Relaxed structures from a DFT study of C on O's site next to interstitial H in HfZrO4 (Pc); polar orthorhombic phase, Hf and Zr in alternate (001) planes, on the O site with 2 Hf and 1 Zr at a mean 2.11 Å

They can include metastable forms, forms that only their symmetry keeps from distorting, and reference structures, such as a clean host or a free molecule. Many lattices were held, and may come from another functional. Learned potentials proposed many of the starting structures, and made any amorphous part.

A supercell with the defect (1 C, 1 H, 24 Hf, 95 O and 24 Zr atoms, net moment 1 μB), relaxed in HSE06:
145
Lattice="-5.2731 -10.1022 5.0861 -5.25 5.0511 -10.1482 5.2808 -5.0511 -10.1641" pbc="T T T"
Zr -0.123 -1.191 -17.754
O -1.34 -4.793 -16.496
O -1.39 0.186 -16.49
O -0.682 -2.168 -15.922
Hf -2.383 -6.039 -15.18
Hf 0.239 -3.849 -15.23
Hf -2.426 -1.168 -15.219
O -3.812 -0.175 -13.966
O -1.175 0.189 -13.965
O -3.802 -5.18 -13.933
O -1.129 -4.805 -13.924
O -4.568 -7.944 -13.428
O -4.545 -2.851 -13.415
O 0.745 -2.847 -13.427
O -1.917 -2.153 -13.405
O -1.916 -7.153 -13.327
Zr -2.789 -8.887 -12.69
Zr -5.395 -6.244 -12.681
Zr -0.133 -6.241 -12.666
Zr 2.493 -3.856 -12.691
Zr -0.133 -1.173 -12.687
Zr -2.774 1.183 -12.682
Zr -2.763 -3.831 -12.642
O -4.023 -10.27 -11.409
O -1.398 -9.904 -11.414
O -4.035 -5.224 -11.396
O 1.238 -5.225 -11.406
O -1.395 -4.858 -11.387
O 3.854 -4.892 -11.419
O -4.031 -0.185 -11.407
O -1.392 0.188 -11.409
O -3.345 -7.896 -10.871
O -5.974 -7.255 -10.873
O 1.93 -2.852 -10.872
O -3.344 -2.847 -10.85
O -5.979 -2.205 -10.877
O -0.709 -2.196 -10.877
O -3.341 2.18 -10.854
O -0.694 -7.235 -10.834
Hf 2.81 -6.246 -10.151
Hf -2.426 -11.265 -10.147
Hf -5.068 -8.926 -10.141
Hf 0.19 -8.933 -10.149
Hf -2.437 -6.224 -10.144
Hf -5.079 -3.876 -10.139
Hf 0.192 -3.873 -10.146
Hf -2.433 -1.165 -10.144
Hf -5.077 1.17 -10.137
O -3.81 -10.274 -8.887
O -1.176 -9.928 -8.884
O -3.817 -5.23 -8.882
O 1.437 -5.237 -8.889
O -6.451 -4.897 -8.904
O -1.188 -4.866 -8.878
O 4.054 -4.893 -8.889
O -3.819 -0.185 -8.884
O -6.457 0.167 -8.88
O -1.182 0.18 -8.892
O -1.903 -12.279 -8.35
O 3.345 -7.234 -8.35
O 0.712 -2.873 -8.351
O -7.172 -2.202 -8.358
O -4.552 -7.925 -8.342
O 0.715 -7.925 -8.346
O -7.195 -7.232 -8.342
O -1.924 -7.228 -8.34
O -4.558 -2.877 -8.332
O -1.921 -2.174 -8.347
O -4.564 2.161 -8.328
Zr -8.068 -3.908 -7.672
Zr -0.127 -11.3 -7.598
Zr -2.771 -8.92 -7.602
Zr 2.482 -8.908 -7.623
Zr -5.411 -6.24 -7.603
Zr -0.151 -6.235 -7.611
Zr -2.779 -3.864 -7.607
Zr 2.48 -3.872 -7.614
Zr -5.413 -1.191 -7.592
Zr -0.143 -1.187 -7.614
Zr -2.776 1.184 -7.617
O -4.032 -10.28 -6.33
O 1.248 -10.262 -6.322
O -1.393 -9.933 -6.331
O -9.324 -5.299 -6.35
O -4.039 -5.229 -6.33
O 1.225 -5.234 -6.337
O -6.672 -4.865 -6.349
O -1.406 -4.868 -6.33
O -4.015 -0.176 -6.33
O -1.398 0.187 -6.339
O -0.698 -12.332 -5.805
O -3.349 -7.904 -5.795
O 1.927 -7.898 -5.791
O -5.986 -7.245 -5.789
O -0.719 -7.247 -5.798
O -3.347 -2.853 -5.792
O 1.91 -2.861 -5.805
O -0.716 -2.194 -5.794
O -5.954 -2.141 -5.754
O -3.335 2.212 -5.802
C -8.476 -2.873 -5.663
Hf 0.125 -14.065 -5.093
Hf -2.434 -11.282 -5.065
Hf -5.074 -8.921 -5.065
Hf 0.188 -8.906 -5.061
Hf -7.721 -6.231 -5.074
Hf -2.453 -6.223 -5.07
Hf -5.08 -3.857 -5.073
Hf 0.181 -3.879 -5.076
Hf -2.449 -1.169 -5.074
H -7.97 -3.51 -4.927
O -3.818 -10.279 -3.818
O -1.18 -9.931 -3.813
O -9.126 -5.272 -3.799
O -3.839 -5.228 -3.813
O -6.478 -4.85 -3.812
O -1.202 -4.872 -3.814
O -3.815 -0.169 -3.805
O -1.198 0.181 -3.813
O -1.931 -12.282 -3.268
O -4.564 -7.92 -3.265
O -7.198 -7.223 -3.271
O -1.932 -7.231 -3.278
O -4.567 -2.875 -3.262
O 0.695 -2.891 -3.268
O -1.944 -2.186 -3.275
Zr -0.171 -1.211 -2.551
Zr -2.784 -8.917 -2.53
Zr -5.432 -6.228 -2.533
Zr -0.159 -6.229 -2.531
Zr -2.793 -3.874 -2.53
O -4.045 -10.284 -1.271
O -1.415 -9.927 -1.266
O -4.05 -5.239 -1.253
O -1.418 -4.875 -1.255
O -3.357 -7.918 -0.711
O -5.988 -7.243 -0.722
O -3.364 -2.864 -0.717
O -0.738 -2.213 -0.715
Hf -2.451 -11.292 -0.01
Hf -5.098 -8.932 -0.008
Hf -2.452 -6.238 0.012
O -3.862 -10.318 1.232
O -3.834 -5.24 1.276
O -4.564 -7.935 1.799
